Relaxed structures: I4/mcm Mo5Si3(110) on Cmc21 BaMgF4(010)

3 cells of Mo5Si3(110) on 4 of BaMgF4(010), with [1-11] along [10-1]; the film is strained by −1.7% and −3.6% in the plane and +2.1% along its normal. The learned potential PET-MAD placed the film on the substrate, for up to three pairs of terminations. DFT then relaxed up to 6 Å on each side of the interface, with the rest of the substrate held and the rest of the film rigid, and the same atoms of each slab alone.

The interface (24 Ba, 96 F, 24 Mg, 60 Mo and 36 Si atoms), relaxed in r2SCAN+rVV10:
240
Lattice="4.1085 5.7646 0 -12.3255 5.7646 0 0 0 48" pbc="T T F"
F -6.163 4.315 6.565
F -2.054 4.315 6.565
F 2.054 4.315 6.565
F -6.163 10.079 6.565
F -2.054 1.431 6.941
F -10.271 7.196 6.941
F -6.163 7.196 6.941
F -2.054 7.196 6.941
Ba -4.111 2.891 7.429
Ba -0.003 2.891 7.429
Ba -8.22 8.656 7.429
Ba -4.111 8.656 7.429
Mg -10.271 5.606 8.006
Mg -6.162 5.606 8.006
Mg -2.054 5.606 8.006
Mg 2.055 5.606 8.006
F -8.217 5.572 8.177
F -4.109 5.572 8.177
F 0 5.572 8.177
F -8.217 11.337 8.177
F -6.163 3.886 9.087
F -2.055 3.886 9.087
F 2.054 3.886 9.087
F -6.163 9.651 9.087
F -2.054 0.961 9.639
F -10.271 6.726 9.639
F -6.163 6.726 9.639
F -2.054 6.725 9.639
F -4.108 2.664 10.467
F 0.001 2.664 10.467
F -8.216 8.429 10.467
F -4.108 8.429 10.467
Mg -2.053 2.69 10.61
Mg -10.27 8.455 10.61
Mg -6.161 8.455 10.61
Mg -2.053 8.455 10.61
Ba -8.217 5.752 11.438
Ba -4.109 5.752 11.438
Ba 0 5.752 11.438
Ba -8.217 11.516 11.438
F -6.163 4.199 11.797
F -2.054 4.199 11.797
F 2.054 4.199 11.797
F -6.163 9.963 11.797
F -2.054 1.515 12.165
F -10.271 7.279 12.165
F -6.163 7.279 12.165
F -2.054 7.279 12.165
F -8.217 4.397 13.687
F -4.109 4.397 13.687
F 0 4.397 13.687
F -8.217 10.162 13.687
F 0 1.317 14.055
F -8.217 7.081 14.055
F -4.109 7.081 14.055
F 0 7.081 14.055
Ba -2.054 2.869 14.413
Ba -10.271 8.634 14.413
Ba -6.163 8.634 14.413
Ba -2.054 8.634 14.413
Mg -8.217 5.569 15.24
Mg -4.109 5.569 15.24
Mg 0 5.569 15.24
Mg -8.217 11.334 15.24
F -10.271 5.54 15.364
F -6.163 5.54 15.364
F -2.054 5.54 15.364
F 2.054 5.54 15.364
F -4.109 3.819 16.169
F 0 3.819 16.169
F -8.217 9.584 16.169
F -4.109 9.584 16.169
F 0 0.937 16.804
F -8.217 6.702 16.804
F -4.109 6.702 16.804
F 0 6.702 16.804
F -2.054 2.657 17.61
F -10.271 8.422 17.61
F -6.163 8.422 17.61
F -2.054 8.422 17.61
Mg -4.109 2.687 17.734
Mg 0 2.687 17.734
Mg -8.217 8.452 17.734
Mg -4.109 8.452 17.734
Ba -10.271 5.752 18.56
Ba -6.163 5.752 18.56
Ba -2.054 5.752 18.56
Ba 2.054 5.752 18.56
F -8.217 4.199 18.919
F -4.109 4.199 18.919
F 0 4.199 18.919
F -8.217 9.963 18.919
F 0 1.515 19.287
F -8.217 7.279 19.287
F -4.109 7.279 19.287
F 0 7.279 19.287
F -6.163 4.397 20.809
F -2.054 4.397 20.809
F 2.054 4.397 20.809
F -6.163 10.162 20.809
F -2.054 1.317 21.177
F -10.271 7.081 21.177
F -6.163 7.081 21.177
F -2.054 7.081 21.177
Ba -4.105 2.852 21.534
Ba 0.006 2.875 21.528
Ba -8.215 8.636 21.552
Ba -4.126 8.593 21.594
Mg -6.178 5.578 22.348
Mg -10.282 5.593 22.372
Mg -2.04 5.565 22.36
Mg 2.05 5.569 22.393
F -8.226 5.524 22.488
F -4.103 5.501 22.475
F 0 5.545 22.508
F -8.224 11.35 22.509
F 2.079 3.741 23.196
F -2.089 3.763 23.239
F -6.185 9.742 23.483
F -6.16 4.002 23.568
F -6.091 6.879 23.728
F -2.095 6.843 23.81
F -10.249 6.697 24.003
F 2.025 6.738 23.988
F 0.081 2.632 24.679
F -8.22 8.4 24.661
F -4.194 8.529 24.786
F -4.137 2.71 24.923
Mg -1.952 2.731 24.876
Mg -6.238 8.418 24.945
Mg -10.21 8.505 24.879
Mg -2.178 8.408 25.012
Ba -4.197 5.552 25.456
Ba -8.336 5.559 25.597
F 2.092 4.432 25.72
Ba -12.226 5.779 25.652
F -1.995 4.353 25.809
Ba -0.013 5.865 25.754
F -6.268 6.945 26.161
F -2.282 7.049 26.328
F -6.424 4.014 26.402
F -6.348 9.784 26.367
F -1.652 1.724 26.529
F -10.017 7.417 26.562
Si 2.734 4.748 28.643
Si -6.731 6.721 28.631
Mo -1.609 1.71 28.699
Si -4.044 2.852 28.662
Mo -6.453 4.033 28.691
Mo -9.25 7.833 28.684
Mo -7.157 9.347 28.75
Mo -4.368 5.495 28.956
Mo 0.395 5.971 28.987
Mo -8.694 5.365 29.644
Mo 0.801 3.386 29.676
Mo -2.051 4.2 29.661
Mo -11.739 6.122 29.665
Mo -1.925 7.26 29.653
Mo -4.809 8.091 29.671
Si -10.004 7.292 31.048
Si -6.302 9.957 31.044
Mo -3.391 1.892 31.117
Si -0.867 2.197 31.108
Si -7.237 3.515 31.081
Mo -4.712 3.82 31.107
Mo 2.111 5.709 31.101
Mo -6.104 5.766 31.097
Mo -7.45 7.675 31.066
Mo -8.87 9.566 31.067
Si -0.472 5.399 31.174
Si -3.527 6.075 31.158
Mo 0.846 3.401 32.432
Mo -8.73 5.358 32.445
Mo -11.693 6.12 32.447
Mo -4.838 8.073 32.42
Mo -2.121 4.186 32.466
Mo -1.882 7.293 32.46
Si -4.056 2.856 33.431
Si 2.795 4.76 33.409
Si -6.79 6.713 33.408
Mo -4.343 5.551 33.527
Mo 0.342 5.921 33.528
Mo -9.239 7.846 33.521
Mo -7.08 9.392 33.505
Mo -1.6 1.692 33.559
Mo -6.51 4.016 33.553
Si 0.739 1.893 34.547
Si -2 5.736 34.547
Si -4.739 9.579 34.547
Si -0.631 3.814 34.552
Si -10.218 5.736 34.552
Si -3.37 7.657 34.552
Mo -2.971 3.613 35.577
Mo 1.709 4.012 35.575
Mo 3.877 5.535 35.577
Mo -7.878 5.934 35.575
Mo -5.71 7.456 35.577
Mo -1.03 7.855 35.575
Si -5.423 4.775 35.702
Si 1.424 6.696 35.702
Si -8.162 8.618 35.702
Mo -0.749 2.289 36.616
Mo -0.511 5.338 36.614
Mo -3.488 6.132 36.616
Mo -10.098 7.26 36.614
Mo -3.25 9.182 36.614
Mo -6.227 9.975 36.616
Mo -3.366 1.887 38.008
Si 0.936 3.462 38.01
Mo -4.741 3.815 38.007
Si -2.192 4.163 38.01
Si -8.651 5.383 38.01
Mo -6.105 5.73 38.008
Mo 2.107 5.737 38.007
Si -11.778 6.084 38.01
Si -1.803 7.305 38.01
Mo -7.48 7.658 38.007
Si -4.931 8.006 38.01
Mo -8.844 9.573 38.008
Mo -0.766 2.273 39.425
Mo -7.335 3.431 39.423
Mo -0.488 5.352 39.423
Mo -3.505 6.116 39.425
Mo -10.074 7.274 39.423
Mo -6.244 9.96 39.425
Mo -2.96 3.612 40.401
Mo 1.714 4.011 40.398
Mo 3.887 5.534 40.401
Mo -7.872 5.932 40.398
Mo -5.699 7.455 40.401
Mo -1.025 7.854 40.398
Si -5.418 4.771 40.453
Si 1.429 6.693 40.453
Si -8.157 8.614 40.453
Si 0.745 1.889 41.501
Si -0.623 3.815 41.499
Si -10.21 5.736 41.499
Si -1.994 5.732 41.501
Si -3.362 7.658 41.499
Si -4.733 9.575 41.501

The strained slab of I4/mcm Mo5Si3(110) alone (60 Mo and 36 Si atoms), relaxed in r2SCAN+rVV10:
96
Lattice="4.1085 5.7646 0 -12.3255 5.7646 0 0 0 25.92" pbc="T T F"
Si -4.113 2.802 6.46
Si 2.735 4.723 6.46
Si -6.852 6.645 6.46
Mo -1.701 1.612 6.722
Mo -6.527 3.99 6.721
Mo -4.439 5.455 6.722
Mo 0.321 5.912 6.721
Mo -9.265 7.834 6.721
Mo -7.178 9.298 6.722
Mo 0.763 3.348 7.552
Mo -2.141 4.177 7.552
Mo -8.823 5.27 7.552
Mo -11.727 6.099 7.552
Mo -1.976 7.192 7.552
Mo -4.88 8.02 7.551
Mo -3.445 1.849 8.967
Si -0.892 2.181 9.009
Mo -4.781 3.754 8.967
Si -0.486 5.345 9.009
Mo -6.184 5.692 8.967
Mo 2.067 5.676 8.967
Si -3.631 6.024 9.009
Si -10.072 7.266 9.009
Mo -7.52 7.598 8.967
Si -3.224 9.188 9.009
Mo -8.923 9.535 8.967
Si -6.37 9.867 9.009
Mo 0.797 3.375 10.331
Mo -2.176 4.15 10.331
Mo -8.79 5.296 10.331
Mo -11.762 6.072 10.331
Mo -1.942 7.218 10.331
Mo -4.915 7.993 10.331
Si -4.113 2.802 11.3
Si 2.734 4.723 11.3
Si -6.852 6.645 11.3
Mo -1.663 1.644 11.422
Mo -6.564 3.959 11.423
Mo -4.402 5.487 11.422
Mo 0.283 5.881 11.423
Mo -9.303 7.802 11.423
Mo -7.141 9.33 11.422
Si 0.679 1.841 12.434
Si -0.691 3.762 12.439
Si -10.277 5.684 12.439
Si -2.06 5.685 12.434
Si -3.43 7.606 12.439
Si -4.799 9.528 12.434
Mo -3.031 3.562 13.464
Mo 1.649 3.96 13.462
Mo 3.817 5.483 13.464
Mo -7.938 5.882 13.462
Mo -5.77 7.405 13.464
Mo -1.09 7.804 13.462
Si -5.483 4.723 13.589
Si 1.365 6.645 13.589
Si -8.222 8.566 13.589
Mo -0.809 2.237 14.503
Mo -0.571 5.287 14.501
Mo -3.548 6.08 14.503
Mo -10.158 7.208 14.501
Mo -3.31 9.13 14.501
Mo -6.287 9.923 14.503
Mo -3.426 1.836 15.896
Si 0.876 3.41 15.897
Mo -4.8 3.763 15.894
Si -2.252 4.111 15.897
Si -8.71 5.332 15.897
Mo -6.165 5.679 15.896
Mo 2.047 5.685 15.894
Si -11.838 6.032 15.897
Si -1.863 7.253 15.897
Mo -7.539 7.606 15.894
Si -4.991 7.954 15.897
Mo -8.904 9.522 15.896
Mo -0.825 2.222 17.312
Mo -0.548 5.301 17.31
Mo -3.565 6.065 17.312
Mo -10.134 7.222 17.31
Mo -3.287 9.144 17.31
Mo -6.303 9.908 17.312
Mo -3.02 3.561 18.288
Mo 1.654 3.959 18.285
Si -5.478 4.72 18.34
Mo 3.828 5.482 18.288
Mo -7.932 5.88 18.285
Si 1.37 6.641 18.34
Mo -5.759 7.404 18.288
Mo -1.085 7.802 18.285
Si -8.217 8.563 18.34
Si 0.685 1.837 19.388
Si -0.683 3.763 19.387
Si -10.269 5.685 19.387
Si -2.054 5.681 19.388
Si -3.422 7.606 19.387
Si -4.793 9.524 19.388

The interface (24 Ba, 96 F, 24 Mg, 60 Mo and 36 Si atoms), relaxed in r2SCAN+rVV10:
240
Lattice="4.1085 5.7646 0 -12.3255 5.7646 0 0 0 48" pbc="T T F"
F -6.163 4.315 6.582
F -2.054 4.315 6.582
F 2.054 4.315 6.582
F -6.163 10.079 6.582
F -2.054 1.431 6.958
F -10.271 7.196 6.958
F -6.163 7.196 6.958
F -2.054 7.196 6.958
Ba -4.111 2.891 7.446
Ba -0.003 2.891 7.446
Ba -8.22 8.656 7.446
Ba -4.111 8.656 7.446
Mg -10.271 5.606 8.023
Mg -6.162 5.606 8.023
Mg -2.054 5.606 8.023
Mg 2.055 5.606 8.023
F -8.217 5.572 8.194
F -4.109 5.572 8.194
F 0 5.572 8.194
F -8.217 11.337 8.194
F -6.163 3.886 9.104
F -2.055 3.886 9.104
F 2.054 3.886 9.104
F -6.163 9.651 9.104
F -2.054 0.961 9.656
F -10.271 6.726 9.656
F -6.163 6.726 9.656
F -2.054 6.725 9.656
F -4.108 2.664 10.485
F 0.001 2.664 10.485
F -8.216 8.429 10.485
F -4.108 8.429 10.485
Mg -2.053 2.69 10.627
Mg -10.27 8.455 10.627
Mg -6.161 8.455 10.627
Mg -2.053 8.455 10.627
Ba -8.217 5.752 11.455
Ba -4.109 5.752 11.455
Ba 0 5.752 11.455
Ba -8.217 11.516 11.455
F -6.163 4.199 11.814
F -2.054 4.199 11.814
F 2.054 4.199 11.814
F -6.163 9.963 11.814
F -2.054 1.515 12.182
F -10.271 7.279 12.182
F -6.163 7.279 12.182
F -2.054 7.279 12.182
F -8.217 4.397 13.704
F -4.109 4.397 13.704
F 0 4.397 13.704
F -8.217 10.162 13.704
F 0 1.317 14.072
F -8.217 7.081 14.072
F -4.109 7.081 14.072
F 0 7.081 14.072
Ba -2.054 2.869 14.431
Ba -10.271 8.634 14.431
Ba -6.163 8.634 14.431
Ba -2.054 8.634 14.431
Mg -8.217 5.569 15.257
Mg -4.109 5.569 15.257
Mg 0 5.569 15.257
Mg -8.217 11.334 15.257
F -10.271 5.54 15.381
F -6.163 5.54 15.381
F -2.054 5.54 15.381
F 2.054 5.54 15.381
F -4.109 3.819 16.186
F 0 3.819 16.186
F -8.217 9.584 16.186
F -4.109 9.584 16.186
F 0 0.937 16.822
F -8.217 6.702 16.822
F -4.109 6.702 16.822
F 0 6.702 16.822
F -2.054 2.657 17.627
F -10.271 8.422 17.627
F -6.163 8.422 17.627
F -2.054 8.422 17.627
Mg -4.109 2.687 17.751
Mg 0 2.687 17.751
Mg -8.217 8.452 17.751
Mg -4.109 8.452 17.751
Ba -10.271 5.752 18.578
Ba -6.163 5.752 18.578
Ba -2.054 5.752 18.578
Ba 2.054 5.752 18.578
F -8.217 4.199 18.936
F -4.109 4.199 18.936
F 0 4.199 18.936
F -8.217 9.963 18.936
F 0 1.515 19.304
F -8.217 7.279 19.304
F -4.109 7.279 19.304
F 0 7.279 19.304
F -6.163 4.397 20.826
F -2.054 4.397 20.826
F 2.054 4.397 20.826
F -6.163 10.162 20.826
F -2.054 1.317 21.194
F -10.271 7.081 21.194
F -6.163 7.081 21.194
F -2.054 7.081 21.194
Ba -4.116 2.888 21.513
Ba -8.225 8.652 21.515
Ba 0.008 2.849 21.569
Ba -4.103 8.616 21.565
F -8.208 5.469 22.423
F 0.011 5.47 22.421
Mg -10.217 5.576 22.382
Mg -6.209 5.574 22.406
Mg -1.999 5.575 22.379
Mg 2.01 5.575 22.407
F -4.116 5.631 22.541
F -8.227 11.4 22.541
F -6.037 3.797 23.309
F -2.187 3.811 23.311
F 2.18 3.805 23.322
F -6.303 9.57 23.299
F -10.122 6.746 23.923
F -1.897 6.732 23.929
F -6.299 6.687 24.055
F 1.922 6.689 24.059
F -0.032 2.525 24.546
F -4.142 8.289 24.515
Mg -1.993 2.701 24.905
Mg -6.099 8.47 24.898
Mg -2.153 8.47 24.933
F -4.071 2.716 25.044
Mg -10.357 8.476 24.951
F -8.178 8.486 25.055
Ba -4.069 5.565 25.337
Ba -8.174 11.341 25.34
F -1.892 4.287 25.933
F -6.301 4.353 25.9
F 1.906 4.367 25.92
F -5.999 10.079 25.895
Ba -8.261 5.968 26.129
Ba -0.07 5.979 26.11
F -10.514 7.225 26.398
F -2.337 7.231 26.387
F -1.801 1.61 26.7
F -5.887 7.384 26.666
Si -1.78 1.658 28.599
Si -5.879 7.428 28.582
Si -3.201 3.577 28.696
Si -4.546 5.473 28.739
Si 3.706 5.48 28.723
Si -7.267 9.337 28.713
Si 0.268 4.528 29.648
Si -2.463 8.386 29.633
Mo 0.556 1.848 29.738
Si -9.329 6.452 29.675
Mo -0.024 7.216 29.738
Mo -4.892 9.538 29.743
Mo -6.906 5.307 29.754
Mo -2.139 5.699 29.765
Mo -9.646 9.127 29.767
Mo -1.666 3.195 30.718
Mo 2.191 5.87 30.729
Mo -4.398 7.058 30.713
Mo -7.384 7.785 30.735
Mo -7.142 10.874 30.742
Mo -4.655 3.952 30.752
Si -0.2 1.324 32.112
Si -3.375 1.978 32.115
Mo -7.24 3.568 32.098
Mo 0.938 3.59 32.109
Si -2.952 5.165 32.123
Mo -8.656 5.502 32.105
Mo -0.41 5.477 32.109
Si -6.099 5.832 32.123
Mo -9.986 7.404 32.1
Mo -1.808 7.43 32.088
Si -5.684 9.006 32.123
Si -8.844 9.669 32.123
Mo -1.687 3.173 33.477
Mo -4.62 3.97 33.495
Mo 2.225 5.896 33.48
Mo -4.423 7.031 33.486
Mo -7.365 7.805 33.486
Mo -7.169 10.864 33.493
Si 0.268 4.535 34.437
Si -9.319 6.457 34.437
Si -2.471 8.378 34.437
Mo 0.555 1.854 34.56
Mo -6.863 5.294 34.561
Mo -2.184 5.697 34.56
Mo -0.016 7.216 34.561
Mo -9.602 9.137 34.561
Mo -4.923 9.54 34.56
Si -1.786 1.654 35.584
Si -3.157 3.575 35.589
Si -4.526 5.497 35.584
Si 3.691 5.496 35.589
Si -5.896 7.418 35.589
Si -7.265 9.34 35.584
Mo -5.495 3.373 36.606
Mo -0.814 3.775 36.605
Mo 1.353 5.295 36.606
Mo -10.401 5.696 36.605
Mo -8.234 7.217 36.606
Mo -3.553 7.618 36.605
Si 1.639 2.616 36.705
Si -7.948 4.537 36.705
Si -1.1 6.459 36.705
Mo -0.295 1.257 37.66
Mo -3.273 2.051 37.663
Mo -3.034 5.1 37.66
Mo -6.012 5.894 37.663
Mo -5.773 8.943 37.66
Mo -8.75 9.737 37.663
Si -1.584 3.224 39.019
Mo -7.27 3.585 39.035
Mo 0.964 3.563 39.037
Si -4.719 3.926 39.018
Mo -8.623 5.485 39.037
Mo -0.423 5.507 39.035
Si 2.128 5.848 39.018
Si -4.323 7.067 39.019
Mo -10.009 7.428 39.035
Mo -1.775 7.406 39.037
Si -7.458 7.769 39.018
Si -7.062 10.91 39.019
Mo -0.276 1.262 40.441
Mo -3.284 2.043 40.442
Mo -3.015 5.106 40.441
Mo -6.022 5.886 40.442
Mo -5.754 8.949 40.441
Mo -8.761 9.729 40.442
Mo -5.533 3.349 41.288
Mo -0.764 3.798 41.292
Mo 1.315 5.271 41.288
Mo -10.35 5.719 41.292
Mo -8.272 7.192 41.288
Mo -3.503 7.641 41.292
Si 1.645 2.611 41.49
Si -7.941 4.533 41.49
Si -1.094 6.454 41.49

The strained slab of I4/mcm Mo5Si3(110) alone (60 Mo and 36 Si atoms), relaxed in r2SCAN+rVV10:
96
Lattice="4.1085 5.7646 0 -12.3255 5.7646 0 0 0 25.92" pbc="T T F"
Si -1.795 1.647 6.574
Si -3.164 3.568 6.569
Si -4.534 5.49 6.574
Si 3.683 5.489 6.569
Si -5.903 7.411 6.569
Si -7.273 9.334 6.574
Si 0.259 4.529 7.534
Si -9.328 6.451 7.534
Si -2.48 8.372 7.534
Mo 0.562 1.839 7.651
Mo -6.891 5.298 7.65
Mo -2.177 5.682 7.651
Mo -0.044 7.219 7.65
Mo -9.63 9.141 7.65
Mo -4.916 9.525 7.651
Mo -1.669 3.195 8.634
Mo -4.661 3.942 8.633
Mo 2.187 5.863 8.633
Mo -4.408 7.038 8.634
Mo -7.4 7.785 8.633
Mo -7.148 10.881 8.634
Si -0.217 1.316 10.018
Si -3.375 1.976 10.018
Mo -7.257 3.556 9.999
Mo 0.926 3.58 9.999
Si -2.956 5.159 10.018
Mo -8.66 5.502 9.999
Mo -0.41 5.478 9.999
Si -6.114 5.819 10.018
Mo -9.996 7.399 9.999
Mo -1.813 7.423 9.999
Si -5.695 9.002 10.018
Si -8.853 9.663 10.018
Mo -1.698 3.174 11.388
Mo -4.634 3.962 11.388
Mo 2.214 5.884 11.388
Mo -4.437 7.017 11.388
Mo -7.373 7.805 11.388
Mo -7.176 10.86 11.388
Si 0.257 4.529 12.335
Si -9.329 6.45 12.335
Si -2.482 8.372 12.335
Mo 0.544 1.848 12.458
Mo -6.874 5.288 12.459
Mo -2.195 5.691 12.458
Mo -0.027 7.21 12.459
Mo -9.613 9.131 12.459
Mo -4.934 9.534 12.458
Si -1.797 1.648 13.482
Si -3.167 3.569 13.487
Si -4.536 5.491 13.482
Si 3.68 5.49 13.487
Si -5.907 7.412 13.487
Si -7.275 9.334 13.482
Mo -5.505 3.367 14.504
Mo -0.825 3.768 14.503
Mo 1.342 5.289 14.504
Mo -10.412 5.69 14.503
Mo -8.244 7.21 14.504
Mo -3.564 7.611 14.503
Si 1.628 2.609 14.603
Si -7.958 4.531 14.603
Si -1.111 6.452 14.603
Mo -0.306 1.251 15.558
Mo -3.283 2.045 15.562
Mo -3.045 5.094 15.558
Mo -6.022 5.888 15.562
Mo -5.784 8.937 15.558
Mo -8.761 9.731 15.562
Si -1.595 3.217 16.918
Mo -7.281 3.579 16.933
Mo 0.953 3.557 16.935
Si -4.73 3.92 16.916
Mo -8.634 5.479 16.935
Mo -0.434 5.5 16.933
Si 2.118 5.841 16.916
Si -4.334 7.061 16.918
Mo -10.02 7.422 16.933
Mo -1.786 7.4 16.935
Si -7.469 7.763 16.916
Si -7.073 10.904 16.918
Mo -0.287 1.256 18.339
Mo -3.294 2.037 18.34
Mo -3.025 5.099 18.339
Mo -6.033 5.88 18.34
Mo -5.764 8.942 18.339
Mo -8.772 9.723 18.34
Mo -5.544 3.343 19.186
Mo -0.775 3.792 19.19
Mo 1.304 5.264 19.186
Mo -10.361 5.713 19.19
Mo -8.283 7.186 19.186
Mo -3.513 7.635 19.19
Si 1.634 2.605 19.388
Si -7.952 4.526 19.388
Si -1.105 6.448 19.388

The interface (24 Ba, 96 F, 24 Mg, 60 Mo and 36 Si atoms), relaxed in r2SCAN+rVV10:
240
Lattice="4.1085 5.7646 0 -12.3255 5.7646 0 0 0 50.4" pbc="T T F"
F -6.163 4.315 7.591
F -2.054 4.315 7.591
F 2.054 4.315 7.591
F -6.163 10.079 7.591
F -2.054 1.431 7.967
F -10.271 7.196 7.967
F -6.163 7.196 7.967
F -2.054 7.196 7.967
Ba -4.111 2.891 8.455
Ba -0.003 2.891 8.455
Ba -8.22 8.656 8.455
Ba -4.111 8.656 8.455
Mg -10.271 5.606 9.033
Mg -6.162 5.606 9.033
Mg -2.054 5.606 9.033
Mg 2.055 5.606 9.033
F -8.217 5.572 9.203
F -4.109 5.572 9.203
F 0 5.572 9.203
F -8.217 11.337 9.203
F -6.163 3.886 10.113
F -2.055 3.886 10.113
F 2.054 3.886 10.113
F -6.163 9.651 10.113
F -2.054 0.961 10.665
F -10.271 6.726 10.665
F -6.163 6.726 10.665
F -2.054 6.725 10.665
F -4.108 2.664 11.494
F 0.001 2.664 11.494
F -8.216 8.429 11.494
F -4.108 8.429 11.494
Mg -2.053 2.69 11.636
Mg -10.27 8.455 11.636
Mg -6.161 8.455 11.636
Mg -2.053 8.455 11.636
Ba -8.217 5.752 12.464
Ba -4.109 5.752 12.464
Ba 0 5.752 12.464
Ba -8.217 11.516 12.464
F -6.163 4.199 12.823
F -2.054 4.199 12.823
F 2.054 4.199 12.823
F -6.163 9.963 12.823
F -2.054 1.515 13.191
F -10.271 7.279 13.191
F -6.163 7.279 13.191
F -2.054 7.279 13.191
F -8.217 4.397 14.713
F -4.109 4.397 14.713
F 0 4.397 14.713
F -8.217 10.162 14.713
F 0 1.317 15.081
F -8.217 7.081 15.081
F -4.109 7.081 15.081
F 0 7.081 15.081
Ba -2.054 2.869 15.44
Ba -10.271 8.634 15.44
Ba -6.163 8.634 15.44
Ba -2.054 8.634 15.44
Mg -8.217 5.569 16.266
Mg -4.109 5.569 16.266
Mg 0 5.569 16.266
Mg -8.217 11.334 16.266
F -10.271 5.54 16.39
F -6.163 5.54 16.39
F -2.054 5.54 16.39
F 2.054 5.54 16.39
F -4.109 3.819 17.196
F 0 3.819 17.196
F -8.217 9.584 17.196
F -4.109 9.584 17.196
F 0 0.937 17.831
F -8.217 6.702 17.831
F -4.109 6.702 17.831
F 0 6.702 17.831
F -2.054 2.657 18.636
F -10.271 8.422 18.636
F -6.163 8.422 18.636
F -2.054 8.422 18.636
Mg -4.109 2.687 18.76
Mg 0 2.687 18.76
Mg -8.217 8.452 18.76
Mg -4.109 8.452 18.76
Ba -10.271 5.752 19.587
Ba -6.163 5.752 19.587
Ba -2.054 5.752 19.587
Ba 2.054 5.752 19.587
F -8.217 4.199 19.945
F -4.109 4.199 19.945
F 0 4.199 19.945
F -8.217 9.963 19.945
F 0 1.515 20.313
F -8.217 7.279 20.313
F -4.109 7.279 20.313
F 0 7.279 20.313
F -6.163 4.397 21.835
F -2.054 4.397 21.835
F 2.054 4.397 21.835
F -6.163 10.162 21.835
F -2.054 1.317 22.203
F -10.271 7.081 22.203
F -6.163 7.081 22.203
F -2.054 7.081 22.203
Ba 0.013 2.873 22.525
Ba -4.13 2.871 22.558
Ba -8.203 8.618 22.571
Ba -4.113 8.648 22.568
Mg -10.257 5.575 23.422
Mg -6.186 5.568 23.416
Mg -2.087 5.566 23.363
Mg 2.081 5.568 23.415
F -8.223 5.547 23.482
F -4.117 5.514 23.528
F 0.013 5.574 23.542
F -8.223 11.303 23.533
F -6.142 3.747 24.236
F -6.188 9.55 24.288
F -1.963 3.83 24.372
F 1.969 3.796 24.355
F -2.095 6.704 24.903
F -10.277 6.744 24.989
F -6.2 6.747 24.973
F 2.108 6.633 25.094
F -4.082 2.523 25.623
F -4.061 8.421 25.723
Mg -2.138 2.643 25.94
F -8.204 8.499 25.894
Mg -6.093 8.518 25.934
Mg -2.005 8.47 25.886
F -0.09 2.618 25.983
Mg -10.267 8.472 25.999
Ba -0.146 5.527 26.401
Ba -4.056 5.893 26.659
F -6.101 4.364 26.808
Ba -8.157 11.478 26.794
F -6.049 10.143 26.936
F 2.015 4.333 27.023
Ba -8.131 5.931 26.983
F -2.196 4.151 27.08
F -1.894 7.232 27.374
F -10.32 7.292 27.512
F -5.988 7.369 27.49
F -2.407 1.358 27.749
Si 1.533 6.719 29.484
Si -5.39 4.586 29.587
Si -8.104 8.517 29.553
Si -0.591 3.691 30.393
Si -10.153 5.579 30.416
Si -3.283 7.506 30.424
Mo -10.429 8.305 30.544
Mo -0.305 1 30.648
Mo -7.671 4.428 30.635
Mo -3.077 4.845 30.59
Mo -0.773 6.367 30.569
Mo -5.788 8.628 30.571
Mo 1.435 4.992 31.429
Mo -2.57 2.406 31.498
Mo -5.412 3.042 31.542
Mo -5.321 6.217 31.523
Mo -8.146 6.883 31.464
Mo -8.042 10.069 31.5
Mo 0.095 2.732 32.877
Si -3.791 4.319 32.942
Mo -1.227 4.637 32.875
Mo -9.494 4.652 32.881
Si 3.025 6.239 32.944
Mo -10.822 6.557 32.878
Mo -2.649 6.567 32.888
Si -0.063 6.87 32.93
Si -6.558 8.174 32.926
Mo -3.99 8.464 32.884
Si -9.68 8.814 32.91
Si -6.932 4.951 32.955
Mo -2.509 2.329 34.282
Mo -5.479 3.097 34.277
Mo 1.361 5.022 34.264
Mo -5.255 6.178 34.273
Mo -8.224 6.948 34.266
Mo -7.995 10.018 34.267
Si -0.572 3.675 35.225
Si -10.161 5.599 35.227
Si -3.312 7.519 35.231
Mo -0.288 0.994 35.349
Mo -7.706 4.434 35.349
Mo -3.027 4.837 35.349
Mo -0.859 6.356 35.349
Mo -10.445 8.277 35.349
Mo -5.766 8.68 35.349
Si -4 2.715 36.378
Si -5.369 4.637 36.373
Si 2.848 4.636 36.378
Si -6.739 6.558 36.378
Si 1.479 6.559 36.373
Si -8.108 8.48 36.373
Mo -1.66 2.913 37.401
Mo 0.508 4.436 37.403
Mo -9.078 6.357 37.403
Mo -4.399 6.756 37.401
Mo -2.231 8.279 37.403
Mo -7.138 10.599 37.401
Si 0.795 1.754 37.528
Si -1.944 5.597 37.528
Si -4.683 9.44 37.528
Mo -3.883 4.24 38.445
Mo -6.853 5.033 38.448
Mo 2.965 6.161 38.445
Mo -0.005 6.955 38.448
Mo -6.622 8.083 38.445
Mo -9.592 8.877 38.448
Si -2.441 2.39 39.824
Mo 0.119 2.707 39.843
Si -5.552 3.039 39.823
Mo -9.468 4.628 39.843
Mo -1.267 4.639 39.84
Si 1.296 4.96 39.823
Si -5.18 6.233 39.824
Mo -2.62 6.55 39.843
Mo -10.853 6.561 39.84
Si -8.291 6.882 39.823
Mo -4.006 8.482 39.84
Si -7.919 10.076 39.824
Mo -3.898 4.298 41.228
Mo -6.829 4.973 41.226
Mo 2.949 6.219 41.228
Mo 0.018 6.895 41.226
Mo -6.637 8.141 41.228
Mo -9.568 8.816 41.226
Mo -1.69 2.906 42.189
Mo 0.56 4.437 42.188
Mo -9.026 6.358 42.188
Mo -4.429 6.749 42.189
Mo -2.179 8.28 42.188
Mo -7.168 10.592 42.189
Si 0.803 1.747 42.267
Si -1.936 5.59 42.267
Si -4.675 9.433 42.267
Si -3.989 2.712 43.209
Si 2.858 4.634 43.209
Si -6.728 6.555 43.209
